Relaxed crystal structures

PaBC (Cmcm), relaxed in r2SCAN:
{"group": "Cmcm", "cell": {"a": 3.679, "b": 12.209, "c": 3.406}, "sites": [["Pa", "4c", 0, 0.1388, 0.25], ["B", "4c", 0, 0.4654, 0.25], ["C", "4c", 0, 0.3356, 0.25]]}

YIrC (P42/mmc), relaxed in r2SCAN:
{"group": "P4_2/mmc", "cell": {"a": 3.824, "c": 6.79}, "sites": [["Y", "2e", 0, 0, 0.25], ["Ir", "2b", 0.5, 0.5, 0], ["C", "2c", 0, 0.5, 0]]}

LaIrC (P42/mmc), relaxed in r2SCAN:
{"group": "P4_2/mmc", "cell": {"a": 3.855, "c": 7.719}, "sites": [["La", "2e", 0, 0, 0.25], ["Ir", "2b", 0.5, 0.5, 0], ["C", "2c", 0, 0.5, 0]]}

ThBC (Cmcm), relaxed in r2SCAN:
{"group": "Cmcm", "cell": {"a": 3.878, "b": 12.737, "c": 3.567}, "sites": [["Th", "4c", 0, 0.1414, 0.25], ["B", "4c", 0, 0.4615, 0.25], ["C", "4c", 0, 0.3405, 0.25]]}

AcRhC (P42/mmc), relaxed in PBEsol:
{"group": "P4_2/mmc", "cell": {"a": 3.881, "c": 7.891}, "sites": [["Ac", "2e", 0, 0, 0.25], ["Rh", "2b", 0.5, 0.5, 0], ["C", "2c", 0, 0.5, 0]]}

YAlC (Cmcm), relaxed in PBEsol:
{"group": "Cmcm", "cell": {"a": 3.388, "b": 11.305, "c": 5}, "sites": [["Y", "4c", 0, 0.1721, 0.25], ["Al", "4c", 0, 0.4293, 0.25], ["C", "4c", 0, 0.8262, 0.25]]}

NbBC (Cmcm), relaxed in PBEsol:
{"group": "Cmcm", "cell": {"a": 3.147, "b": 11.336, "c": 3.122}, "sites": [["Nb", "4c", 0, 0.1327, 0.25], ["B", "4c", 0, 0.4648, 0.25], ["C", "4c", 0, 0.3287, 0.25]]}

PaBeC (Cmcm), relaxed in r2SCAN:
{"group": "Cmcm", "cell": {"a": 3.518, "b": 13.421, "c": 3.675}, "sites": [["Pa", "4c", 0, 0.1513, 0.25], ["Be", "4c", 0, 0.4581, 0.25], ["C", "4c", 0, 0.3295, 0.25]]}

PaCP (P4/nmm), relaxed in r2SCAN:
{"group": "P4/nmm", "origin": 2, "cell": {"a": 3.455, "c": 7.886}, "sites": [["Pa", "2c", 0.25, 0.25, 0.3199], ["P", "2a", 0.75, 0.25, 0], ["C", "2c", 0.25, 0.25, 0.6204]]}
